Relaxed crystal structures

As2O3 (Cc), relaxed in r2SCAN+D4:
{"group": "Cc", "cell": {"a": 4.533, "b": 13.545, "c": 6.745, "beta": 128.98}, "sites": [["As", "4a", 0.1518, -0.0959, 0.1466], ["As", "4a", 0.2711, -0.144, 0.7397], ["O", "4a", -0.0111, -0.1417, 0.8406], ["O", "4a", 0.131, -0.0315, 0.5659], ["O", "4a", 0.6826, -0.1048, 0.0486]]}

As2O3 (R3m), relaxed in r2SCAN+D4:
{"group": "R3m", "cell": {"a": 5.297, "c": 11.117}, "sites": [["As", "3a", 0, 0, 0.0794], ["As", "3a", 0, 0, 0.4126], ["O", "9b", 0.1667, -0.1667, -0.0058]]}

As2O3 (C2), relaxed in r2SCAN+D4:
{"group": "C2", "cell": {"a": 8.599, "b": 4.425, "c": 4.801, "beta": 97.37}, "sites": [["As", "4c", 0.145, -0.178, -0.1687], ["O", "2a", 0, 0.0185, 0], ["O", "4c", 0.2764, 0.1323, -0.1533]]}

As2O3 (Fdd2), relaxed in r2SCAN+D4:
{"group": "Fdd2", "cell": {"a": 8.586, "b": 18.748, "c": 4.42}, "sites": [["As", "16b", 0.1573, 0.0428, -0.178], ["O", "8a", 0, 0, 0.0181], ["O", "16b", 0.2858, 0.0395, 0.1362]]}

As2O3 (Pc), relaxed in r2SCAN+D4:
{"group": "Pn", "cell": {"a": 4.872, "b": 4.743, "c": 7.605, "beta": 94.75}, "sites": [["As", "2a", 0, 0.3417, 0], ["As", "2a", -0.4706, -0.0383, 0.118], ["O", "2a", -0.1453, 0.1355, 0.1668], ["O", "2a", 0.3505, 0.2923, 0.0773], ["O", "2a", -0.0401, 0.0567, -0.1556]]}

As2O3 (C2), relaxed in r2SCAN+D4:
{"group": "C2", "cell": {"a": 8.427, "b": 4.481, "c": 5.235, "beta": 122.08}, "sites": [["As", "4c", 0.2186, -0.178, 0.1846], ["O", "2a", 0, 0.0184, 0], ["O", "4c", 0.3462, 0.12, 0.1567]]}

As2O3 (Fdd2), relaxed in r2SCAN+D4:
{"group": "Fdd2", "cell": {"a": 33.196, "b": 8.478, "c": 4.602}, "sites": [["As", "16b", 0.0273, 0.1738, -0.0693], ["As", "16b", 0.0945, 0.4216, -0.1978], ["O", "16b", 0.002, 0.1701, 0.2693], ["O", "16b", 0.0668, 0.3039, 0.0541], ["O", "16b", 0.1088, 0.5617, 0.0731]]}

As2O3 (Fdd2), relaxed in r2SCAN+rVV10:
{"group": "Fdd2", "cell": {"a": 33.094, "b": 8.442, "c": 4.582}, "sites": [["As", "16b", 0.0275, 0.1733, -0.0693], ["As", "16b", 0.0944, 0.4236, -0.1972], ["O", "16b", 0.0019, 0.1692, 0.2704], ["O", "16b", 0.067, 0.3042, 0.0568], ["O", "16b", 0.1084, 0.5652, 0.0741]]}

As2O3 (C2), relaxed in r2SCAN+D4:
{"group": "C2", "cell": {"a": 8.634, "b": 4.528, "c": 16.716, "beta": 96.28}, "sites": [["As", "4c", 0.1479, -0.1727, 0.0651], ["As", "4c", 0.0255, 0.311, 0.1778], ["As", "4c", 0.2982, 0.2014, 0.3092], ["As", "4c", 0.5838, 0.3948, 0.4251], ["O", "2a", 0, 0.0121, 0], ["O", "4c", 0.1801, 0.1326, 0.1308], ["O", "4c", 0.0088, -0.3636, 0.1187], ["O", "4c", 0.1606, 0.4557, 0.258], ["O", "4c", 0.4337, 0.4834, 0.3428], ["O", "4c", 0.2114, 0.1854, 0.4029], ["O", "2b", 0.5, 0.6088, 0.5]]}

As2O3 (P1), relaxed in r2SCAN+D4:
{"group": "P1", "cell": {"a": 5.261, "b": 4.492, "c": 17.12, "alpha": 83.97, "beta": 100.12, "gamma": 121.73}, "sites": [["As", "1a", 0.2717, 0.949, 0.064], ["As", "1a", 0.0212, 0.237, 0.1702], ["As", "1a", 0.4758, 0.3852, 0.3224], ["As", "1a", 0.0126, 0.9498, 0.4395], ["As", "1a", 0.5995, 0.9234, 0.5572], ["As", "1a", -0.0254, 0.6115, 0.6562], ["As", "1a", 0.7248, 0.6683, 0.9275], ["As", "1a", 0.0027, 0.356, 0.8275], ["O", "1a", -0.0095, 0.0002, -0.0027], ["O", "1a", 0.3306, 0.2567, 0.1322], ["O", "1a", 0.9865, 0.5574, 0.1079], ["O", "1a", 0.2725, 0.5294, 0.2495], ["O", "1a", 0.7874, 0.8196, 0.3433], ["O", "1a", 0.2921, 0.3659, 0.405], ["O", "1a", 0.8221, 0.1242, 0.4772], ["O", "1a", 0.6554, 0.3274, 0.5859], ["O", "1a", 0.8942, 0.953, 0.6349], ["O", "1a", 0.7885, 0.4342, 0.7424], ["O", "1a", 0.6782, -0.036, 0.8568], ["O", "1a", 0.0204, 0.6563, 0.8912]]}

As2O3 (P1), relaxed in r2SCAN+D4:
{"group": "P1", "cell": {"a": 5.042, "b": 4.515, "c": 16.674, "alpha": 93.77, "beta": 91.3, "gamma": 118.1}, "sites": [["As", "1a", 0.0387, 0.998, 0.057], ["As", "1a", 0.3389, 0.6849, 0.164], ["As", "1a", 0.3015, 0.3953, 0.3265], ["As", "1a", 0.8199, 0.005, 0.4431], ["As", "1a", 0.3602, -0.0748, 0.5697], ["As", "1a", 0.6558, 0.6264, 0.6844], ["As", "1a", 0.1665, 0.3827, 0.8131], ["As", "1a", 0.5143, 0.0621, 0.9178], ["O", "1a", 0.0609, 0.3933, 0.0875], ["O", "1a", 0.2088, -0.0145, 0.1518], ["O", "1a", 0.1303, 0.5242, 0.2501], ["O", "1a", 0.5963, 0.8179, 0.3512], ["O", "1a", 0.0526, 0.3985, 0.4028], ["O", "1a", 0.5784, 0.1532, 0.4894], ["O", "1a", 0.3591, 0.2721, 0.6254], ["O", "1a", 0.6878, -0.0601, 0.6214], ["O", "1a", 0.3958, 0.6866, 0.7469], ["O", "1a", 0.1645, 0.6879, 0.8861], ["O", "1a", 0.4816, 0.3492, 0.8548], ["O", "1a", 0.3896, 0.1698, 1.0073]]}
